Relaxed crystal structures

Nb3Ga (Pm-3n), relaxed in PBEsol:
{"group": "Pm-3n", "cell": {"a": 5.122}, "sites": [["Nb", "6c", 0.25, 0, 0.5], ["Ga", "2a", 0, 0, 0]]}
